Relaxed structures: Fm-3m RbBr(100) on R-3c IrF3(10-14)

3 cells of RbBr(100) on 2 of IrF3(10-14), with [011] along [1-210]; the film is strained by +0.8% and −0.4% in the plane and +0.2% along its normal. The learned potential PET-MAD placed the film on the substrate, for up to three pairs of terminations. DFT then relaxed up to 6 Å on each side of the interface, with the rest of the substrate held and the rest of the film rigid, and the same atoms of each slab alone.

The interface (18 Br, 84 F, 28 Ir and 18 Rb atoms), relaxed in r2SCAN+rVV10:
148
Lattice="4.8882 0 0 0 14.4805 0 0 0 50.4" pbc="T T F"
F 1.271 2.891 6.715
F 3.616 6.505 6.708
F 1.271 10.131 6.715
F 3.616 13.745 6.708
F 0.888 0.326 7.839
F 3.998 3.947 7.835
F 0.888 7.566 7.839
F 3.998 11.187 7.835
Ir 0.012 2.15 7.932
Ir 4.872 5.771 7.931
Ir 0.012 9.39 7.932
Ir 4.872 13.011 7.931
F 3.28 1.281 8.861
F 1.603 4.903 8.865
F 3.28 8.521 8.861
F 1.603 12.144 8.865
F 0.76 2.381 9.761
F 4.125 6.006 9.758
F 0.76 9.622 9.761
F 4.125 13.246 9.758
Ir 2.437 1.646 10.636
F 3.308 3.455 10.625
Ir 2.449 5.267 10.636
F 1.577 7.075 10.621
Ir 2.437 8.886 10.636
F 3.308 10.695 10.625
Ir 2.449 12.507 10.636
F 1.577 14.315 10.621
F 4.084 0.902 11.515
F 0.804 4.521 11.514
F 4.084 8.142 11.515
F 0.804 11.762 11.514
F 1.655 2.024 12.462
F 3.234 5.644 12.462
F 1.655 9.264 12.462
F 3.234 12.884 12.462
Ir 0 1.28 13.319
F 4.023 3.09 13.319
Ir 0 4.9 13.319
F 0.865 6.71 13.319
Ir 0 8.52 13.319
F 4.023 10.33 13.319
Ir 0 12.14 13.319
F 0.865 13.95 13.319
F 3.234 0.536 14.175
F 1.655 4.156 14.175
F 3.234 7.776 14.175
F 1.655 11.396 14.175
F 0.789 1.704 15.113
F 4.099 5.324 15.113
F 0.789 8.944 15.113
F 4.099 12.564 15.113
Ir 2.444 0.96 15.97
F 3.309 2.77 15.97
Ir 2.444 4.58 15.97
F 1.579 6.39 15.97
Ir 2.444 8.2 15.97
F 3.309 10.01 15.97
Ir 2.444 11.82 15.97
F 1.579 13.63 15.97
F 4.099 0.216 16.826
F 0.789 3.836 16.826
F 4.099 7.456 16.826
F 0.789 11.076 16.826
F 1.655 1.384 17.765
F 3.234 5.004 17.765
F 1.655 8.624 17.765
F 3.234 12.244 17.765
Ir 0 0.64 18.621
F 4.023 2.45 18.621
Ir 0 4.26 18.621
F 0.865 6.07 18.621
Ir 0 7.88 18.621
F 4.023 9.69 18.621
Ir 0 11.5 18.621
F 0.865 13.31 18.621
F 1.655 3.516 19.478
F 3.234 7.136 19.478
F 1.655 10.756 19.478
F 3.234 14.376 19.478
F 0.788 1.048 20.421
F 4.085 4.688 20.407
F 0.822 8.267 20.422
F 4.095 11.882 20.424
F 3.278 2.104 21.207
Ir 2.437 3.926 21.242
Ir 2.429 0.278 21.281
F 1.591 5.733 21.262
Ir 2.474 7.534 21.316
F 3.33 9.336 21.335
Ir 2.451 11.136 21.315
F 1.584 12.944 21.316
F 0.747 3.216 21.969
F 4.208 6.91 22.143
F 4.117 13.986 22.075
F 0.77 10.438 22.174
F 1.553 0.734 23.033
F 3.23 4.304 23.007
F 3.276 11.494 23.111
F 1.695 7.849 23.158
F 3.867 1.73 23.723
Ir 4.873 3.433 23.791
F 0.897 5.203 23.82
Ir 4.747 14.46 23.933
Ir 0.032 6.994 24.034
F 4.18 8.881 24.092
Ir 0.087 10.778 24.054
F 0.795 12.659 24.052
F 3.09 13.732 24.578
F 1.593 2.777 24.669
F 3.22 6.292 24.737
F 1.785 10.2 24.809
Br 0.041 0.846 26.302
Rb 2.898 4.107 26.376
Rb 2.776 8.504 26.399
Br 0.51 6.484 26.487
Br 4.543 11.042 26.497
Rb 2.149 13.039 26.732
Rb 0.221 1.29 29.812
Br 2.671 3.751 29.831
Rb 0.231 6.184 29.927
Br 2.67 8.559 29.931
Rb 0.217 10.944 29.919
Br 2.675 13.37 30.031
Br 0.227 1.316 33.331
Rb 2.671 3.729 33.331
Br 0.227 6.143 33.331
Rb 2.671 8.556 33.331
Br 0.227 10.97 33.331
Rb 2.671 13.383 33.331
Rb 0.227 1.316 36.768
Br 2.671 3.729 36.768
Rb 0.227 6.143 36.768
Br 2.671 8.556 36.768
Rb 0.227 10.97 36.768
Br 2.671 13.383 36.768
Br 0.222 1.316 40.205
Rb 2.683 3.738 40.212
Br 0.222 6.143 40.205
Rb 2.683 8.565 40.212
Br 0.222 10.97 40.205
Rb 2.683 13.392 40.212
Rb 0.227 1.316 43.632
Br 2.67 3.729 43.631
Rb 0.227 6.143 43.632
Br 2.67 8.556 43.631
Rb 0.227 10.97 43.632
Br 2.67 13.382 43.631

The strained slab of Fm-3m RbBr(100) alone (18 Br and 18 Rb atoms), relaxed in r2SCAN+rVV10:
36
Lattice="4.8882 0 0 0 14.4805 0 0 0 30.24" pbc="T T F"
Br 0.21 1.311 6.544
Rb 2.66 3.719 6.546
Br 0.22 6.135 6.547
Rb 2.663 8.546 6.543
Br 0.218 10.97 6.538
Rb 2.656 13.379 6.545
Rb 0.241 1.318 9.96
Br 2.684 3.732 9.962
Rb 0.245 6.145 9.953
Br 2.686 8.559 9.964
Rb 0.246 10.971 9.95
Br 2.683 13.387 9.965
Br 0.241 1.311 13.401
Rb 2.685 3.725 13.401
Br 0.241 6.138 13.401
Rb 2.685 8.552 13.401
Br 0.241 10.965 13.401
Rb 2.685 13.379 13.401
Rb 0.241 1.311 16.838
Br 2.685 3.725 16.838
Rb 0.241 6.138 16.838
Br 2.685 8.552 16.838
Rb 0.241 10.965 16.838
Br 2.685 13.379 16.838
Br 0.236 1.311 20.275
Rb 2.696 3.734 20.282
Br 0.236 6.138 20.275
Rb 2.696 8.56 20.282
Br 0.236 10.965 20.275
Rb 2.696 13.387 20.282
Rb 0.241 1.312 23.702
Br 2.684 3.724 23.701
Rb 0.241 6.139 23.702
Br 2.684 8.551 23.701
Rb 0.241 10.965 23.702
Br 2.684 13.378 23.701

The interface (18 Br, 84 F, 28 Ir and 18 Rb atoms), relaxed in r2SCAN+rVV10:
148
Lattice="4.8882 0 0 0 14.4805 0 0 0 53.76" pbc="T T F"
F 0.824 5.048 7.454
F 0.824 12.288 7.454
F 3.458 6.458 8.148
F 3.458 13.698 8.148
F 3.98 3.788 9.014
F 3.98 11.029 9.014
F 0.859 0.142 9.052
Ir 4.85 1.953 9.101
Ir 4.877 5.587 9.063
F 0.859 7.382 9.052
Ir 4.85 9.193 9.101
Ir 4.877 12.827 9.063
F 3.122 1.358 9.881
F 3.122 8.598 9.881
F 1.615 4.792 10.004
F 1.615 12.032 10.004
F 0.802 2.412 10.864
F 4.02 6.077 10.856
F 0.802 9.652 10.864
F 4.02 13.318 10.856
Ir 2.428 1.655 11.753
F 3.307 3.461 11.764
Ir 2.432 5.265 11.767
F 1.56 7.078 11.757
Ir 2.428 8.895 11.753
F 3.307 10.702 11.764
Ir 2.432 12.505 11.767
F 1.56 14.318 11.757
F 4.084 0.905 12.63
F 0.795 4.486 12.639
F 4.084 8.145 12.63
F 0.795 11.726 12.639
F 1.655 2.024 13.578
F 3.234 5.644 13.578
F 1.655 9.264 13.578
F 3.234 12.884 13.578
Ir 0 1.28 14.435
F 4.023 3.09 14.435
Ir 0 4.9 14.435
F 0.865 6.71 14.435
Ir 0 8.52 14.435
F 4.023 10.33 14.435
Ir 0 12.14 14.435
F 0.865 13.95 14.435
F 3.234 0.536 15.291
F 1.655 4.156 15.291
F 3.234 7.776 15.291
F 1.655 11.396 15.291
F 0.789 1.704 16.23
F 4.099 5.324 16.23
F 0.789 8.944 16.23
F 4.099 12.564 16.23
Ir 2.444 0.96 17.086
F 3.309 2.77 17.086
Ir 2.444 4.58 17.086
F 1.579 6.39 17.086
Ir 2.444 8.2 17.086
F 3.309 10.01 17.086
Ir 2.444 11.82 17.086
F 1.579 13.63 17.086
F 4.099 0.216 17.942
F 0.789 3.836 17.942
F 4.099 7.456 17.942
F 0.789 11.076 17.942
F 1.655 1.384 18.881
F 3.234 5.004 18.881
F 1.655 8.624 18.881
F 3.234 12.244 18.881
Ir 0 0.64 19.737
F 4.023 2.45 19.737
Ir 0 4.26 19.737
F 0.865 6.07 19.737
Ir 0 7.88 19.737
F 4.023 9.69 19.737
Ir 0 11.5 19.737
F 0.865 13.31 19.737
F 1.655 3.516 20.594
F 3.234 7.136 20.594
F 1.655 10.756 20.594
F 3.234 14.376 20.594
F 0.812 1.037 21.529
F 4.08 4.666 21.534
F 0.78 8.273 21.536
F 4.093 11.922 21.533
Ir 2.462 0.293 22.406
F 3.317 2.102 22.427
Ir 2.432 3.903 22.414
F 1.559 5.702 22.399
Ir 2.417 7.508 22.395
F 3.267 9.327 22.371
Ir 2.437 11.16 22.392
F 1.597 12.974 22.37
F 4.118 6.832 23.222
F 0.771 10.399 23.201
F 4.178 14.139 23.23
F 0.804 3.129 23.294
F 1.67 0.653 24.203
F 3.207 4.335 24.205
F 1.567 7.819 24.179
F 3.242 11.646 24.16
F 3.899 9.056 24.97
Ir 4.878 10.794 25.024
F 0.947 12.551 24.997
Ir 4.874 3.577 25.106
Ir 4.738 7.26 25.128
Ir 0.05 14.341 25.136
F 4.074 1.707 25.209
F 0.768 5.435 25.159
F 1.523 9.977 25.883
F 1.537 2.921 26.083
F 4.191 11.126 26.84
F 4.112 4.047 26.851
Br 4.508 7.544 27.481
Br 0.498 14.147 27.476
Rb 1.848 5.109 27.828
Rb 2.975 1.81 28.022
Rb 1.907 11.055 28.225
Br 0.475 2.913 29.85
Br 2.634 11.908 31.697
Rb 0.286 0.117 32.234
Br 2.641 7.215 32.434
Rb 0.185 9.553 32.533
Rb 0.236 4.677 32.585
Br 2.743 2.266 32.785
Rb 2.663 2.317 35.957
Br 0.219 4.73 35.957
Rb 2.663 7.143 35.957
Br 0.219 9.557 35.957
Rb 2.663 11.97 35.957
Br 0.219 14.384 35.957
Br 2.663 2.317 39.393
Rb 0.219 4.73 39.393
Br 2.663 7.143 39.393
Rb 0.219 9.557 39.393
Br 2.663 11.97 39.393
Rb 0.219 14.384 39.393
Rb 2.675 2.325 42.837
Br 0.214 4.73 42.83
Rb 2.675 7.152 42.837
Br 0.214 9.557 42.83
Rb 2.675 11.979 42.837
Br 0.214 14.384 42.83
Br 2.662 2.316 46.256
Rb 0.22 4.73 46.257
Br 2.662 7.143 46.256
Rb 0.22 9.557 46.257
Br 2.662 11.969 46.256
Rb 0.22 14.384 46.257

The interface (18 Br, 84 F, 28 Ir and 18 Rb atoms), relaxed in r2SCAN+rVV10:
148
Lattice="4.8882 0 0 0 14.4805 0 0 0 51.84" pbc="T T F"
F 4.47 1.744 6.785
F 0.384 5.361 6.782
F 4.47 8.985 6.785
F 0.384 12.601 6.782
F 0.892 0.145 8.558
Ir 4.884 1.946 8.606
F 3.981 3.764 8.568
Ir 4.88 5.565 8.607
F 0.892 7.385 8.558
Ir 4.884 9.186 8.606
F 3.981 11.004 8.568
Ir 4.88 12.805 8.607
F 3.294 1.272 9.612
F 1.597 4.901 9.611
F 3.294 8.512 9.612
F 1.597 12.142 9.611
F 0.8 2.373 10.486
F 4.088 5.992 10.487
F 0.8 9.614 10.486
F 4.088 13.232 10.487
Ir 2.45 1.666 11.397
F 3.306 3.479 11.385
Ir 2.436 5.286 11.397
F 1.58 7.099 11.383
Ir 2.45 8.906 11.397
F 3.306 10.719 11.385
Ir 2.436 12.526 11.397
F 1.58 14.339 11.383
F 4.091 0.898 12.267
F 0.796 4.516 12.267
F 4.091 8.138 12.267
F 0.796 11.757 12.267
F 1.655 2.024 13.211
F 3.234 5.644 13.211
F 1.655 9.264 13.211
F 3.234 12.884 13.211
Ir 0 1.28 14.067
F 4.023 3.09 14.067
Ir 0 4.9 14.067
F 0.865 6.71 14.067
Ir 0 8.52 14.067
F 4.023 10.33 14.067
Ir 0 12.14 14.067
F 0.865 13.95 14.067
F 3.234 0.536 14.924
F 1.655 4.156 14.924
F 3.234 7.776 14.924
F 1.655 11.396 14.924
F 0.789 1.704 15.862
F 4.099 5.324 15.862
F 0.789 8.944 15.862
F 4.099 12.564 15.862
Ir 2.444 0.96 16.718
F 3.309 2.77 16.718
Ir 2.444 4.58 16.718
F 1.579 6.39 16.718
Ir 2.444 8.2 16.718
F 3.309 10.01 16.718
Ir 2.444 11.82 16.718
F 1.579 13.63 16.718
F 4.099 0.216 17.575
F 0.789 3.836 17.575
F 4.099 7.456 17.575
F 0.789 11.076 17.575
F 1.655 1.384 18.513
F 3.234 5.004 18.513
F 1.655 8.624 18.513
F 3.234 12.244 18.513
Ir 0 0.64 19.37
F 4.023 2.45 19.37
Ir 0 4.26 19.37
F 0.865 6.07 19.37
Ir 0 7.88 19.37
F 4.023 9.69 19.37
Ir 0 11.5 19.37
F 0.865 13.31 19.37
F 1.655 3.516 20.226
F 3.234 7.136 20.226
F 1.655 10.756 20.226
F 3.234 14.376 20.226
F 0.807 8.314 21.129
F 0.824 0.988 21.174
F 4.054 4.68 21.158
F 4.076 11.871 21.173
Ir 2.504 0.249 22.033
F 3.295 2.115 22.047
Ir 2.4 3.936 22.02
F 1.511 5.727 22.012
F 1.606 12.956 21.993
Ir 2.4 7.529 22.056
Ir 2.419 11.144 22.081
F 3.273 9.327 22.155
F 0.707 3.212 22.848
F 0.736 10.557 23.012
F 4.169 14.136 22.956
F 3.856 6.818 23.248
F 1.4 7.985 23.67
F 3.189 4.409 23.803
F 1.885 0.194 23.914
F 3.163 11.579 23.896
Ir 0.09 0.776 24.414
Ir 4.626 3.387 24.673
F 0.789 5.101 24.785
F 3.341 1.849 24.865
Ir 4.867 10.985 24.885
F 0.529 12.889 24.876
Ir 0.139 7.101 24.991
F 4.331 8.998 25.105
F 0.971 2.13 25.697
F 1.635 10.464 25.713
F 1.695 7.245 26.098
F 3.788 3.809 26.323
Br 4.12 11.409 27.2
Rb 1.705 13.847 27.22
Br 4.106 6.605 27.272
Rb 1.534 3.897 27.809
Rb 1.739 9.064 27.905
Br 4.079 1.338 28.276
Br 1.709 4.083 31.3
Rb 4.157 6.414 31.275
Br 1.715 8.84 31.298
Rb 4.159 11.303 31.301
Br 1.711 13.565 31.316
Rb 4.155 1.539 31.42
Br 4.151 1.592 34.74
Rb 1.707 4.006 34.74
Br 4.151 6.419 34.74
Rb 1.707 8.832 34.74
Br 4.151 11.246 34.74
Rb 1.707 13.659 34.74
Rb 4.151 1.592 38.176
Br 1.707 4.006 38.176
Rb 4.151 6.419 38.176
Br 1.707 8.832 38.176
Rb 4.151 11.246 38.176
Br 1.707 13.659 38.176
Br 4.146 1.592 41.613
Rb 1.719 4.014 41.621
Br 4.146 6.419 41.613
Rb 1.719 8.841 41.621
Br 4.146 11.246 41.613
Rb 1.719 13.668 41.621
Rb 4.152 1.593 45.04
Br 1.706 4.005 45.039
Rb 4.152 6.419 45.04
Br 1.706 8.832 45.039
Rb 4.152 11.246 45.04
Br 1.706 13.658 45.039
